Relaxed surfaces of WB (Cmcm)

Miller indices refer to the conventional cell with roughly a = 3.2 Å, b = 8.5 Å, c = 3.1 Å. A slab's termination, or an adsorbate's site, needn't be the most stable one. Unless it was free, the lattice is the bulk crystal's, which may come from another functional.

A (100) slab with B4 beyond the crystal's formula (16 B and 12 W atoms), relaxed in r2SCAN:
28
Lattice="3.0955 0 0 0 8.4509 0 0 0 25.8055" pbc="T T F"
B 0.774 3.867 7.55
B 2.322 4.584 7.55
B 2.322 0.48 8.976
W 2.322 2.909 8.977
W 0.774 5.542 8.977
B 0.774 7.971 8.976
B 0.774 3.702 10.474
B 2.322 4.749 10.474
W 0.774 1.195 10.575
W 2.322 7.256 10.575
B 2.322 0.532 12.133
W 2.322 3.008 12.096
W 0.774 5.443 12.096
B 0.774 7.919 12.133
W 0.774 1.217 13.709
B 0.774 3.694 13.673
B 2.322 4.757 13.673
W 2.322 7.234 13.709
W 2.322 3.03 15.23
W 0.774 5.421 15.23
B 2.322 0.523 15.331
B 0.774 7.928 15.331
W 0.774 1.317 16.829
B 0.774 3.746 16.83
B 2.322 4.705 16.83
W 2.322 7.134 16.829
B 2.322 0.358 18.256
B 0.774 8.093 18.256

A (100) slab with B8 beyond the crystal's formula (32 B and 24 W atoms), relaxed in r2SCAN:
56
Lattice="3.0955 0 0 0 16.9019 0 0 0 27.3862" pbc="T T F"
B 0.774 12.323 7.562
B 2.322 13.029 7.562
B 2.322 8.897 9.025
W 2.322 11.373 9.004
W 0.774 13.98 9.004
B 0.774 16.456 9.025
B 2.322 0.401 9.097
B 0.774 8.05 9.097
W 0.774 1.3 10.498
W 2.322 7.151 10.498
B 0.774 12.16 10.492
B 2.322 13.193 10.492
B 0.774 3.747 10.55
B 2.322 4.704 10.55
W 0.774 9.664 10.591
W 2.322 15.689 10.591
B 2.322 0.593 12.089
B 0.774 7.858 12.089
B 2.322 8.9 12.085
W 2.322 11.46 12.113
W 0.774 13.893 12.113
B 0.774 16.453 12.085
W 2.322 3.019 12.15
W 0.774 5.432 12.15
W 0.774 1.213 13.726
B 0.774 3.694 13.699
B 2.322 4.757 13.699
W 2.322 7.238 13.726
W 0.774 9.664 13.66
B 0.774 12.145 13.687
B 2.322 13.208 13.687
W 2.322 15.689 13.66
W 2.322 11.47 15.236
W 0.774 13.883 15.236
B 2.322 0.449 15.301
W 2.322 3.009 15.274
W 0.774 5.442 15.274
B 0.774 8.002 15.301
B 2.322 9.044 15.297
B 0.774 16.309 15.297
W 0.774 1.213 16.795
W 2.322 7.238 16.795
B 0.774 12.198 16.836
B 2.322 13.155 16.836
B 0.774 3.709 16.894
B 2.322 4.742 16.894
W 0.774 9.751 16.888
W 2.322 15.602 16.888
B 2.322 8.852 18.289
B 0.774 16.501 18.289
B 2.322 0.446 18.361
W 2.322 2.922 18.382
W 0.774 5.529 18.382
B 0.774 8.005 18.361
B 0.774 3.872 19.824
B 2.322 4.579 19.824

A (100) slab with B4 beyond the crystal's formula (28 B and 24 W atoms), relaxed in r2SCAN:
52
Lattice="3.0955 0 0 0 16.9019 0 0 0 25.8055" pbc="T T F"
B 0.774 12.329 7.551
B 2.322 13.046 7.553
B 0.774 7.965 8.941
B 2.322 8.915 8.948
B 2.322 0.483 8.975
W 2.322 11.369 8.979
W 0.774 13.997 8.983
B 0.774 16.435 8.978
W 2.322 2.969 9.104
W 0.774 5.479 9.097
W 0.774 1.232 10.537
B 0.774 3.684 10.51
B 2.322 4.761 10.506
W 2.322 7.216 10.511
W 0.774 9.637 10.547
B 0.774 12.161 10.474
B 2.322 13.201 10.481
W 2.322 15.715 10.583
B 2.322 0.546 12.134
W 2.322 3.011 12.127
W 0.774 5.445 12.111
B 0.774 7.904 12.105
B 2.322 8.968 12.102
W 2.322 11.454 12.083
W 0.774 13.893 12.1
B 0.774 16.39 12.129
W 0.774 1.223 13.722
B 0.774 3.708 13.703
B 2.322 4.772 13.7
W 2.322 7.232 13.694
W 0.774 9.665 13.679
B 0.774 12.131 13.672
B 2.322 13.189 13.677
W 2.322 15.686 13.705
W 0.774 13.863 15.222
B 2.322 0.516 15.331
W 2.322 3.039 15.258
W 0.774 5.46 15.295
B 0.774 7.916 15.3
B 2.322 8.992 15.295
W 2.322 11.444 15.269
B 0.774 16.377 15.324
W 2.322 7.198 16.709
W 0.774 9.707 16.702
W 0.774 1.308 16.827
B 0.774 12.194 16.83
B 2.322 13.143 16.827
W 2.322 15.581 16.823
B 0.774 3.761 16.857
B 2.322 4.712 16.864
B 2.322 0.347 18.255
B 0.774 16.532 18.252

A (100) slab with B4 beyond the crystal's formula (28 B and 24 W atoms), relaxed in r2SCAN:
52
Lattice="3.0955 0 0 0 16.9019 0 0 0 24.2247" pbc="T T F"
B 0.774 3.78 7.437
B 2.322 13.122 7.437
W 0.774 1.239 7.55
B 2.322 4.611 7.512
B 0.774 12.291 7.512
W 2.322 15.663 7.55
W 0.774 5.508 8.924
B 0.774 7.975 8.939
B 2.322 8.927 8.939
W 2.322 11.394 8.924
B 2.322 0.532 8.957
W 2.322 2.975 8.971
W 0.774 13.927 8.971
B 0.774 16.37 8.957
B 0.774 3.753 10.503
B 2.322 4.794 10.503
W 2.322 7.241 10.533
W 0.774 9.661 10.533
B 0.774 12.108 10.503
B 2.322 13.149 10.503
W 0.774 1.218 10.571
W 2.322 15.684 10.571
B 2.322 0.53 12.141
W 2.322 3.014 12.097
W 0.774 5.436 12.127
B 0.774 7.921 12.083
B 2.322 8.981 12.083
W 2.322 11.465 12.127
W 0.774 13.887 12.097
B 0.774 16.372 12.141
W 0.774 1.21 13.691
B 0.774 3.657 13.722
B 2.322 4.698 13.721
W 2.322 7.233 13.654
W 0.774 9.669 13.654
B 0.774 12.204 13.721
B 2.322 13.245 13.722
W 2.322 15.692 13.691
B 2.322 0.476 15.286
W 2.322 2.943 15.301
W 0.774 5.476 15.253
B 0.774 7.919 15.268
B 2.322 8.983 15.268
W 2.322 11.426 15.253
W 0.774 13.959 15.301
B 0.774 16.426 15.286
B 0.774 3.84 16.712
W 2.322 7.212 16.675
W 0.774 9.69 16.675
B 2.322 13.062 16.712
B 2.322 4.671 16.787
B 0.774 12.231 16.787

A (100) slab with B2 beyond the crystal's formula (28 B and 26 W atoms), relaxed in r2SCAN:
54
Lattice="6.1911 0 0 3.0955 8.4509 0 0 0 25.8055" pbc="T T F"
B 3.968 4.742 7.501
B 5.358 3.812 7.622
W 3.851 7.08 7.635
B 5.439 8.03 8.826
B 8.486 8.077 8.808
B 0.782 0.531 8.881
B 3.862 0.514 8.952
W 3.877 2.992 9.025
W 6.879 3.014 9.015
W 2.409 5.472 8.993
W 5.433 5.526 9.06
W 2.324 1.217 10.514
W 5.421 1.228 10.51
B 2.308 3.681 10.506
B 5.401 3.679 10.529
B 6.99 4.733 10.513
B 3.873 4.76 10.519
W 6.97 7.235 10.521
W 3.854 7.254 10.529
B 0.777 0.522 12.101
B 3.868 0.515 12.11
W 3.868 3.013 12.125
W 6.958 2.998 12.123
W 2.315 5.463 12.107
W 5.421 5.452 12.098
B 5.424 7.911 12.092
B 8.508 7.925 12.102
W 2.323 1.212 13.68
W 5.424 1.228 13.683
B 2.323 3.711 13.695
B 5.414 3.703 13.705
B 3.863 4.765 13.714
B 6.97 4.751 13.703
W 3.866 7.225 13.707
W 6.972 7.214 13.699
B 0.791 0.546 15.276
B 3.883 0.545 15.299
W 3.867 3.008 15.292
W 6.962 2.997 15.296
W 2.316 5.442 15.284
W 5.432 5.423 15.276
B 5.414 7.917 15.286
B 8.488 7.944 15.292
W 3.854 7.15 16.745
W 2.314 1.233 16.78
W 5.504 1.212 16.79
W 6.878 7.204 16.812
B 2.329 3.711 16.854
B 5.409 3.695 16.924
B 3.848 4.647 16.979
B 6.991 4.599 16.997
B 0.833 0.414 18.184
W 5.436 5.596 18.171
B 5.319 7.935 18.305

A (100) slab (14 B and 14 W atoms), relaxed in r2SCAN:
28
Lattice="3.0955 0 0 0 8.4509 0 0 0 24.2247" pbc="T T F"
B 0.774 3.757 7.363
B 2.322 4.694 7.363
W 0.774 1.25 7.509
W 2.322 7.201 7.509
B 2.322 0.54 8.917
W 2.322 3.003 8.927
W 0.774 5.448 8.927
B 0.774 7.911 8.917
W 0.774 1.217 10.523
B 0.774 3.707 10.526
B 2.322 4.744 10.526
W 2.322 7.233 10.523
B 2.322 0.535 12.112
W 2.322 2.998 12.112
W 0.774 5.453 12.112
B 0.774 7.916 12.112
W 0.774 1.217 13.701
B 0.774 3.707 13.699
B 2.322 4.744 13.699
W 2.322 7.233 13.701
B 2.322 0.54 15.307
W 2.322 3.003 15.298
W 0.774 5.448 15.298
B 0.774 7.911 15.307
W 0.774 1.25 16.716
W 2.322 7.201 16.716
B 0.774 3.757 16.862
B 2.322 4.694 16.862
